Relaxed structures from a DFT study of an adlayer of CH3C on Al-terminated Al3Ta(110)

They can include metastable forms and reference structures, such as a clean host or a free molecule. Learned potentials proposed many of the starting structures, and made any amorphous part.

A slab (Al66C28H42Ta18), relaxed in rev-vdW-DF2 with the first 48 atoms held:
154
Lattice="10.8783 0 0 -2.7196 12.8247 0 0 0 25" pbc="T T F"
Al 1.36 2.138 6
Al 4.079 2.138 6
Al 6.799 2.138 6
Al 9.518 2.138 6
Al -1.36 6.412 6
Al 1.36 6.412 6
Al 4.079 6.412 6
Al 6.799 6.412 6
Al -1.36 10.687 6
Al 1.36 10.687 6
Al 4.079 10.687 6
Al 6.799 10.687 6
Al 0 0 7.36
Ta 2.72 0 7.36
Al 5.439 0 7.36
Ta 8.159 0 7.36
Ta 0 4.275 7.36
Al 2.72 4.275 7.36
Ta 5.439 4.275 7.36
Al 8.159 4.275 7.36
Al 0 8.55 7.36
Ta 2.72 8.55 7.36
Al 5.439 8.55 7.36
Ta 8.159 8.55 7.36
Al 1.36 2.138 8.72
Al 4.079 2.138 8.72
Al 6.799 2.138 8.72
Al 9.518 2.138 8.72
Al -1.36 6.412 8.72
Al 1.36 6.412 8.72
Al 4.079 6.412 8.72
Al 6.799 6.412 8.72
Al -1.36 10.687 8.72
Al 1.36 10.687 8.72
Al 4.079 10.687 8.72
Al 6.799 10.687 8.72
Ta 0 0 10.079
Al 2.72 0 10.079
Ta 5.439 0 10.079
Al 8.159 0 10.079
Al 0 4.275 10.079
Ta 2.72 4.275 10.079
Al 5.439 4.275 10.079
Ta 8.159 4.275 10.079
Ta 0 8.55 10.079
Al 2.72 8.55 10.079
Ta 5.439 8.55 10.079
Al 8.159 8.55 10.079
Al 6.8 2.131 11.318
Al 4.021 6.397 11.441
Al 6.7 6.449 11.427
Al 9.501 6.417 11.423
Al 1.35 6.454 11.446
Al 6.79 10.656 11.373
Al 4.088 2.14 11.454
Al 1.353 2.166 11.483
Al 9.487 2.165 11.515
Al 4.041 10.646 11.503
Al -1.385 10.656 11.525
Al 1.353 10.686 11.463
Al 5.566 -0.001 12.691
Ta 5.508 12.719 12.711
Ta 2.825 0.026 12.777
Al 0.023 0.07 12.8
Al 2.391 4.27 12.836
Al 5.361 8.679 12.805
Al 8.121 4.522 12.862
Al -0.263 8.533 12.89
Ta 5.205 4.235 13.112
Ta 2.495 8.531 13.058
Al 7.074 2.245 13.827
Al 4.156 6.59 14.019
Al 6.746 6.602 14.098
Ta 7.847 9.3 14.134
C 5.885 10.198 14.117
Al 1.828 2.055 14.221
Al 1.272 6.341 14.19
Al -0.806 10.85 14.242
Ta -0.268 3.874 14.261
Al 9.415 6.612 14.269
Al 1.9 11.168 14.428
Al 4.544 1.731 14.508
C 3.38 3.345 14.49
C 0.749 9.561 14.498
C 8.56 3.35 14.551
C 2.567 0.077 14.735
Al 9.403 1.502 14.95
C 5.45 5.341 14.905
C 2.714 7.512 14.918
Al 6.901 11.713 14.998
H 3.978 9.863 15.205
Al 4.383 12.797 15.213
C 7.996 7.603 15.304
C -0.135 5.55 15.402
C 5.073 9.815 15.373
C 0.319 2.479 15.541
C 8.498 10.529 15.561
H 5.282 8.767 15.656
C 2.99 4.035 15.812
H 3.211 5.107 15.834
C 8.131 3.853 15.946
C 0.355 8.951 15.857
H 1.912 3.964 15.995
H 8.066 4.948 15.99
H 0.734 7.939 16.006
H -0.735 8.882 15.965
C 2.591 12.126 16.128
C 2.364 0.069 16.215
C 5.17 0.712 16.155
H 7.151 3.448 16.239
C 8.77 0.151 16.288
H 5.297 10.414 16.283
C 5.469 5.275 16.425
C 2.937 7.707 16.41
H 1.297 0.048 16.451
H 2.785 0.962 16.706
H 8.838 3.549 16.74
H 3.48 3.586 16.691
H 4.009 7.683 16.672
H 0.719 9.55 16.712
H 0.111 12.019 16.703
H 5.363 4.247 16.794
H 6.404 5.658 16.844
C 7.977 7.504 16.821
H 2.572 8.678 16.767
C -0.034 5.7 16.911
H 4.674 5.862 16.908
C 0.433 2.317 17.049
H 2.457 6.937 17.038
C 8.58 10.63 17.08
H 8.086 6.479 17.209
H 7.039 7.907 17.247
H 0.927 5.306 17.286
H -0.114 6.739 17.266
H 8.802 8.076 17.271
H 3.211 10.382 17.305
H 0.269 1.295 17.41
H 5.234 2.524 17.378
H 1.422 2.633 17.425
H -0.826 5.133 17.427
C 2.794 11.387 17.442
C 5.302 1.434 17.482
H 7.728 10.106 17.544
H -1.379 10.171 17.481
H -2.329 11.655 17.475
H -0.313 2.943 17.568
C 8.84 0.125 17.814
H 6.251 1.216 18
H 1.822 11.265 17.958
H 3.448 11.922 18.148
H 9.863 0.1 18.224
H 4.498 1.112 18.171
H 5.613 12.066 18.242
H 8.363 1.013 18.267

A slab (Al66C28H42Ta18), relaxed in rev-vdW-DF2 with the first 48 atoms held:
154
Lattice="10.8783 0 0 -2.7196 12.8247 0 0 0 25" pbc="T T F"
Al 1.36 2.138 6
Al 4.079 2.138 6
Al 6.799 2.138 6
Al 9.518 2.138 6
Al -1.36 6.412 6
Al 1.36 6.412 6
Al 4.079 6.412 6
Al 6.799 6.412 6
Al -1.36 10.687 6
Al 1.36 10.687 6
Al 4.079 10.687 6
Al 6.799 10.687 6
Al 0 0 7.36
Ta 2.72 0 7.36
Al 5.439 0 7.36
Ta 8.159 0 7.36
Ta 0 4.275 7.36
Al 2.72 4.275 7.36
Ta 5.439 4.275 7.36
Al 8.159 4.275 7.36
Al 0 8.55 7.36
Ta 2.72 8.55 7.36
Al 5.439 8.55 7.36
Ta 8.159 8.55 7.36
Al 1.36 2.138 8.72
Al 4.079 2.138 8.72
Al 6.799 2.138 8.72
Al 9.518 2.138 8.72
Al -1.36 6.412 8.72
Al 1.36 6.412 8.72
Al 4.079 6.412 8.72
Al 6.799 6.412 8.72
Al -1.36 10.687 8.72
Al 1.36 10.687 8.72
Al 4.079 10.687 8.72
Al 6.799 10.687 8.72
Ta 0 0 10.079
Al 2.72 0 10.079
Ta 5.439 0 10.079
Al 8.159 0 10.079
Al 0 4.275 10.079
Ta 2.72 4.275 10.079
Al 5.439 4.275 10.079
Ta 8.159 4.275 10.079
Ta 0 8.55 10.079
Al 2.72 8.55 10.079
Ta 5.439 8.55 10.079
Al 8.159 8.55 10.079
Al 1.359 2.14 11.447
Al 4.056 6.333 11.445
Al 1.323 6.477 11.413
Al 4.072 10.726 11.417
Al 6.783 10.729 11.441
Al 4.068 2.109 11.45
Al 6.786 2.158 11.469
Al 9.503 2.172 11.475
Al 6.749 6.439 11.473
Al 9.445 6.371 11.452
Al 1.339 10.647 11.492
Al -1.377 10.658 11.473
Ta 8.205 0.017 12.718
Al 0.078 0.057 12.703
Ta 0.046 12.804 12.715
Al 2.794 12.786 12.702
Al 2.238 4.332 12.837
Al 4.86 8.591 12.772
Al 8.067 4.245 12.905
Al -0.111 8.445 12.912
Ta 5.09 4.241 13.188
Ta 7.737 8.628 13.19
Al 6.793 6.225 14.083
Al 9.429 6.395 14.148
Al 1.747 1.905 14.225
Al 3.912 6.508 14.175
Al -1.224 10.771 14.243
Al 4.425 10.911 14.221
Al 6.964 2.006 14.27
Al 1.197 6.37 14.271
Al 6.998 11.076 14.347
Al 4.308 1.73 14.36
C 3.202 3.378 14.384
Ta -0.29 3.769 14.355
Ta 2.406 8.976 14.367
C 5.878 9.416 14.364
Al 1.398 11.424 14.528
Al 9.588 1.326 14.591
C 8.567 3.134 14.613
C 0.373 9.624 14.572
C 2.853 0.2 14.809
C 5.563 12.582 14.813
C 5.304 5.327 14.977
C 8.023 7.546 14.954
C -0.155 5.449 15.445
C 2.592 7.306 15.466
C 2.941 10.559 15.533
C 0.26 2.235 15.563
C 8.397 11.102 15.639
C 5.693 1.703 15.665
C 2.927 3.913 15.793
H 5.638 7.752 15.813
C 5.591 8.85 15.759
H 3.07 4.995 15.881
H -0.238 7.992 15.93
C 8.225 3.754 15.987
H 8.16 4.856 15.959
C 0.08 9.043 15.975
H 1.896 3.722 16.118
H 4.591 9.119 16.12
C 2.754 0.112 16.333
H 7.254 3.39 16.348
C 5.428 12.657 16.338
H 3.585 3.452 16.542
C 5.46 5.212 16.485
C 8.126 7.611 16.47
H 6.306 9.236 16.497
H -0.721 9.602 16.476
H 7.131 0.154 16.59
H -0.964 12.571 16.603
H 0.946 9.084 16.656
H 8.834 0.551 16.836
H 2.912 1.083 16.828
H 8.96 3.503 16.77
H 5.443 4.162 16.796
H 6.42 5.613 16.846
H 8.373 8.626 16.799
H 5.622 11.691 16.83
H 0.764 12.25 16.81
H 8.898 6.946 16.875
C -0.066 5.565 16.957
C 2.725 7.192 16.973
H 7.198 7.329 16.987
C 2.996 10.771 17.038
C 0.344 2.01 17.064
H 4.688 5.738 17.059
C 8.255 11.027 17.136
C 5.584 1.751 17.165
H 0.793 4.991 17.34
H 0.057 6.596 17.324
H 3.683 7.62 17.314
H 3.015 11.825 17.346
H 0.366 0.953 17.363
H 2.673 6.161 17.355
H 4.812 2.45 17.543
H 1.243 2.474 17.507
H -0.961 5.154 17.453
H 1.933 7.753 17.497
H 2.12 10.32 17.54
H 3.886 10.301 17.494
H 7.478 10.322 17.488
H 7.92 11.997 17.549
H 5.258 0.778 17.579
H -0.522 2.46 17.581
H 6.523 2.008 17.694
H -1.698 10.772 17.69

A slab (Al66C36H54Ta18), relaxed in rev-vdW-DF2 with the first 48 atoms held:
174
Lattice="10.8783 0 0 -2.7196 12.8247 0 0 0 25" pbc="T T F"
Al 1.36 2.138 6
Al 4.079 2.138 6
Al 6.799 2.138 6
Al 9.518 2.138 6
Al -1.36 6.412 6
Al 1.36 6.412 6
Al 4.079 6.412 6
Al 6.799 6.412 6
Al -1.36 10.687 6
Al 1.36 10.687 6
Al 4.079 10.687 6
Al 6.799 10.687 6
Al 0 0 7.36
Ta 2.72 0 7.36
Al 5.439 0 7.36
Ta 8.159 0 7.36
Ta 0 4.275 7.36
Al 2.72 4.275 7.36
Ta 5.439 4.275 7.36
Al 8.159 4.275 7.36
Al 0 8.55 7.36
Ta 2.72 8.55 7.36
Al 5.439 8.55 7.36
Ta 8.159 8.55 7.36
Al 1.36 2.138 8.72
Al 4.079 2.138 8.72
Al 6.799 2.138 8.72
Al 9.518 2.138 8.72
Al -1.36 6.412 8.72
Al 1.36 6.412 8.72
Al 4.079 6.412 8.72
Al 6.799 6.412 8.72
Al -1.36 10.687 8.72
Al 1.36 10.687 8.72
Al 4.079 10.687 8.72
Al 6.799 10.687 8.72
Ta 0 0 10.079
Al 2.72 0 10.079
Ta 5.439 0 10.079
Al 8.159 0 10.079
Al 0 4.275 10.079
Ta 2.72 4.275 10.079
Al 5.439 4.275 10.079
Ta 8.159 4.275 10.079
Ta 0 8.55 10.079
Al 2.72 8.55 10.079
Ta 5.439 8.55 10.079
Al 8.159 8.55 10.079
Al 4.191 1.912 11.527
Al 9.63 1.911 11.527
Al 1.471 2.361 11.526
Al 6.91 2.361 11.526
Al 1.472 6.186 11.527
Al 6.911 6.186 11.527
Al -1.248 6.636 11.526
Al 4.191 6.636 11.526
Al -1.248 10.461 11.527
Al 4.191 10.461 11.527
Al 1.471 10.911 11.526
Al 6.91 10.911 11.526
Al 1.015 -0.001 12.442
Al 6.455 -0.001 12.441
Al 3.735 4.274 12.442
Al 9.174 4.274 12.441
Al 1.016 8.549 12.442
Al 6.455 8.549 12.442
Ta 0.902 4.272 13.838
Ta 6.341 4.272 13.837
Ta 3.622 8.547 13.838
Ta 9.061 8.548 13.838
Ta 0.902 12.822 13.837
Ta 6.341 12.822 13.838
C 2.991 4.272 14.241
C 8.43 4.272 14.241
C 0.271 8.547 14.241
C 5.711 8.547 14.241
C -2.448 12.822 14.241
C 2.991 12.822 14.24
Al 1.502 1.688 14.308
Al 6.941 1.688 14.307
Al 4.221 2.583 14.308
Al 9.66 2.583 14.308
Al -1.218 5.963 14.307
Al 4.222 5.963 14.308
Al 1.501 6.858 14.309
Al 6.94 6.858 14.308
Al 1.502 10.238 14.307
Al 6.941 10.238 14.308
Al -1.218 11.133 14.308
Al 4.22 11.133 14.308
C 3.19 1.288 15.37
C 8.629 1.289 15.371
C 0.47 2.982 15.37
C 5.909 2.982 15.37
C 0.47 5.564 15.37
C 5.91 5.563 15.37
C 3.19 7.257 15.37
C 8.628 7.257 15.37
C 3.19 9.838 15.37
C 8.63 9.838 15.371
C 0.47 11.532 15.369
C 5.908 11.532 15.37
C 5.798 -0.001 15.758
C 3.079 4.274 15.758
C 8.518 4.274 15.758
C 0.359 8.548 15.758
C 5.799 8.549 15.759
C -2.36 12.823 15.759
H 4.098 4.263 16.148
H 9.537 4.263 16.147
H 1.379 8.536 16.148
H 6.818 8.542 16.148
H -1.341 12.811 16.148
H 4.098 12.816 16.147
H -0.151 0.862 16.156
H 5.285 0.86 16.156
H 2.548 3.424 16.158
H 7.987 3.424 16.159
H 2.568 5.137 16.156
H 8.008 5.138 16.155
H -0.172 7.699 16.157
H 5.271 7.697 16.158
H -0.15 9.412 16.156
H 5.285 9.41 16.156
H 2.551 11.972 16.157
H 7.986 11.974 16.158
C 3.138 1.399 16.891
C 8.578 1.398 16.891
C 0.423 2.869 16.892
C 5.862 2.868 16.891
C 0.419 5.674 16.891
C 5.858 5.673 16.891
C 3.144 7.143 16.892
C 8.581 7.144 16.891
C 3.138 9.947 16.891
C 8.579 9.949 16.892
C 0.424 11.419 16.891
C 5.861 11.418 16.891
H 2.251 0.947 17.348
H 7.692 0.946 17.349
H 5.971 1.849 17.276
H 0.53 1.851 17.277
H 3.157 2.421 17.28
H 8.598 2.421 17.281
H -0.502 3.243 17.346
H 4.937 3.239 17.346
H -0.468 5.222 17.349
H 4.973 5.219 17.349
H 3.252 6.125 17.277
H 8.688 6.125 17.278
H 0.438 6.696 17.281
H 5.876 6.695 17.282
H 2.219 7.515 17.347
H 7.656 7.517 17.346
H 2.251 9.495 17.349
H 0.531 10.4 17.276
H 5.968 10.4 17.277
H -2.279 10.971 17.28
H 3.157 10.97 17.282
H -0.501 11.791 17.346
H 4.936 11.791 17.346
H 3.995 0.916 17.372
H 9.436 0.915 17.372
H 1.236 3.422 17.374
H 6.674 3.421 17.374
H 1.276 5.191 17.372
H 6.717 5.191 17.371
H -1.485 7.697 17.373
H 3.956 7.697 17.373
H -1.442 9.465 17.372
H 3.996 9.465 17.372
H 7.692 9.498 17.35
H 1.237 11.972 17.372
H 6.674 11.971 17.374
